Relaxed structures from a DFT study of (CH3)3CN adsorbed on Si-terminated tetragonal MoSi2(112)

They can include metastable forms and reference structures, such as a clean host or a free molecule. Learned potentials proposed many of the starting structures, and made any amorphous part.

A slab (C4H9Mo24NSi60), relaxed in rev-vdW-DF2 with the first 48 atoms held:
98
Lattice="12.8556 0 0 -3.222 9.6417 0 0 0 25" pbc="T T F"
Si 3.178 3.18 6
Si 9.606 3.18 6
Si -0.039 6.394 6
Si 6.389 6.394 6
Si 3.172 9.608 6
Si 9.6 9.608 6
Si 5.609 2.397 6.673
Si 12.036 2.397 6.673
Si 2.392 5.611 6.673
Si 8.82 5.611 6.673
Si -0.825 8.825 6.673
Si 5.603 8.825 6.673
Mo 1.581 1.583 7.321
Mo 8.009 1.583 7.321
Mo 4.793 4.797 7.321
Mo 11.22 4.797 7.321
Mo 1.576 8.011 7.321
Mo 8.004 8.011 7.321
Si 3.982 0.769 7.968
Si 10.41 0.769 7.968
Si 0.765 3.983 7.968
Si 7.193 3.983 7.968
Si 3.977 7.197 7.968
Si 10.404 7.197 7.968
Si 3.196 3.199 8.641
Si 9.624 3.199 8.641
Si -0.02 6.413 8.641
Si 6.407 6.413 8.641
Si 3.191 9.627 8.641
Si 9.619 9.627 8.641
Mo 5.597 2.385 9.289
Mo 12.024 2.385 9.289
Mo 2.38 5.599 9.289
Mo 8.808 5.599 9.289
Mo -0.836 8.813 9.289
Mo 5.591 8.813 9.289
Si 1.57 1.571 9.937
Si 7.997 1.571 9.937
Si 4.781 4.785 9.937
Si 11.209 4.785 9.937
Si 1.564 7.999 9.937
Si 7.992 7.999 9.937
Si 4 0.787 10.609
Si 10.428 0.787 10.609
Si 0.784 4.001 10.609
Si 7.212 4.001 10.609
Si 3.995 7.215 10.609
Si 10.423 7.215 10.609
Mo 3.186 3.191 11.267
Mo 9.617 3.192 11.26
Mo -0.028 6.416 11.297
Mo 6.402 6.403 11.256
Mo 3.182 9.617 11.27
Mo 9.609 9.615 11.275
Si 8.833 5.606 11.841
Si 5.619 2.399 11.853
Si 12.021 2.41 11.861
Si 2.397 5.615 11.863
Si -0.823 8.82 11.88
Si 5.614 8.818 11.857
Si 1.574 1.611 12.634
Si 8.018 1.589 12.736
Si 4.802 4.791 12.692
Si 1.606 8.033 12.711
Si 8.006 8.012 12.71
Si 11.206 4.795 12.755
Mo 4.014 0.817 13.167
Mo 10.458 0.795 13.177
Mo 0.807 4.01 13.171
Mo 7.226 4.019 13.166
Mo 4.026 7.231 13.16
Mo 10.43 7.241 13.196
Si 6.357 6.435 13.849
Si 3.184 3.163 13.866
Si 9.629 3.226 13.861
Si 0.151 6.344 13.854
Si 3.173 9.635 13.863
Si 9.607 9.63 13.874
Si 5.642 2.466 14.342
Si 8.68 5.8 14.309
Si -0.77 2.422 14.361
Si 2.614 5.52 14.366
Si 5.57 8.957 14.357
Si -0.918 9.091 14.361
N -0.901 7.343 14.927
H 10.677 5.24 16.171
H -0.423 4.965 16.319
C -1.015 7.067 16.421
H 9.734 7.63 16.53
H 1.157 6.924 16.648
C -1.261 5.581 16.675
H 0.508 8.566 16.894
H -1.994 8.972 16.876
C -2.164 7.889 17.006
C 0.313 7.495 17.065
H -1.379 5.408 17.756
H -2.242 7.691 18.085
H 0.279 7.317 18.15

A slab (C4H9Mo24NSi60), relaxed in rev-vdW-DF2 with the first 48 atoms held:
98
Lattice="12.8556 0 0 -3.222 9.6417 0 0 0 25" pbc="T T F"
Si 3.178 3.18 6
Si 9.606 3.18 6
Si -0.039 6.394 6
Si 6.389 6.394 6
Si 3.172 9.608 6
Si 9.6 9.608 6
Si 5.609 2.397 6.673
Si 12.036 2.397 6.673
Si 2.392 5.611 6.673
Si 8.82 5.611 6.673
Si -0.825 8.825 6.673
Si 5.603 8.825 6.673
Mo 1.581 1.583 7.321
Mo 8.009 1.583 7.321
Mo 4.793 4.797 7.321
Mo 11.22 4.797 7.321
Mo 1.576 8.011 7.321
Mo 8.004 8.011 7.321
Si 3.982 0.769 7.968
Si 10.41 0.769 7.968
Si 0.765 3.983 7.968
Si 7.193 3.983 7.968
Si 3.977 7.197 7.968
Si 10.404 7.197 7.968
Si 3.196 3.199 8.641
Si 9.624 3.199 8.641
Si -0.02 6.413 8.641
Si 6.407 6.413 8.641
Si 3.191 9.627 8.641
Si 9.619 9.627 8.641
Mo 5.597 2.385 9.289
Mo 12.024 2.385 9.289
Mo 2.38 5.599 9.289
Mo 8.808 5.599 9.289
Mo -0.836 8.813 9.289
Mo 5.591 8.813 9.289
Si 1.57 1.571 9.937
Si 7.997 1.571 9.937
Si 4.781 4.785 9.937
Si 11.209 4.785 9.937
Si 1.564 7.999 9.937
Si 7.992 7.999 9.937
Si 4 0.787 10.609
Si 10.428 0.787 10.609
Si 0.784 4.001 10.609
Si 7.212 4.001 10.609
Si 3.995 7.215 10.609
Si 10.423 7.215 10.609
Mo 3.191 3.191 11.264
Mo 9.616 3.197 11.277
Mo -0.031 6.399 11.257
Mo 6.412 6.406 11.3
Mo 3.182 9.619 11.26
Mo 9.607 9.618 11.269
Si 5.613 2.399 11.841
Si 12.042 2.393 11.857
Si 2.401 5.605 11.858
Si 8.813 5.616 11.881
Si -0.821 8.829 11.851
Si 5.601 8.835 11.866
Si -1.598 4.798 12.638
Si 1.588 1.587 12.732
Si 8 1.604 12.687
Si 4.781 4.792 12.749
Si 1.56 8.003 12.724
Si 8.023 8.053 12.712
Mo 4.021 0.794 13.165
Mo 10.437 0.829 13.164
Mo 0.803 4.025 13.175
Mo 7.235 4.001 13.198
Mo -2.408 7.233 13.165
Mo 4.004 7.235 13.168
Si 3.173 9.628 13.848
Si 3.184 3.221 13.86
Si 9.626 3.183 13.875
Si -0.056 6.407 13.854
Si 6.337 6.588 13.854
Si 9.621 9.628 13.866
Si -0.754 2.425 14.349
Si 5.59 2.434 14.319
Si -0.781 8.871 14.345
Si 9.087 5.509 14.354
Si 2.328 5.765 14.36
Si 5.513 9.04 14.38
N 7.338 5.537 14.925
H 5.194 4.359 16.205
C 7.078 5.437 16.423
H 5.002 6.125 16.357
H 7.548 3.307 16.526
H 7.044 7.614 16.641
C 5.587 5.259 16.702
H 8.943 4.372 16.854
H 8.653 6.885 16.885
C 7.856 4.251 16.998
C 7.574 6.744 17.06
H 5.427 5.149 17.785
H 7.669 4.182 18.08
H 7.399 6.724 18.146
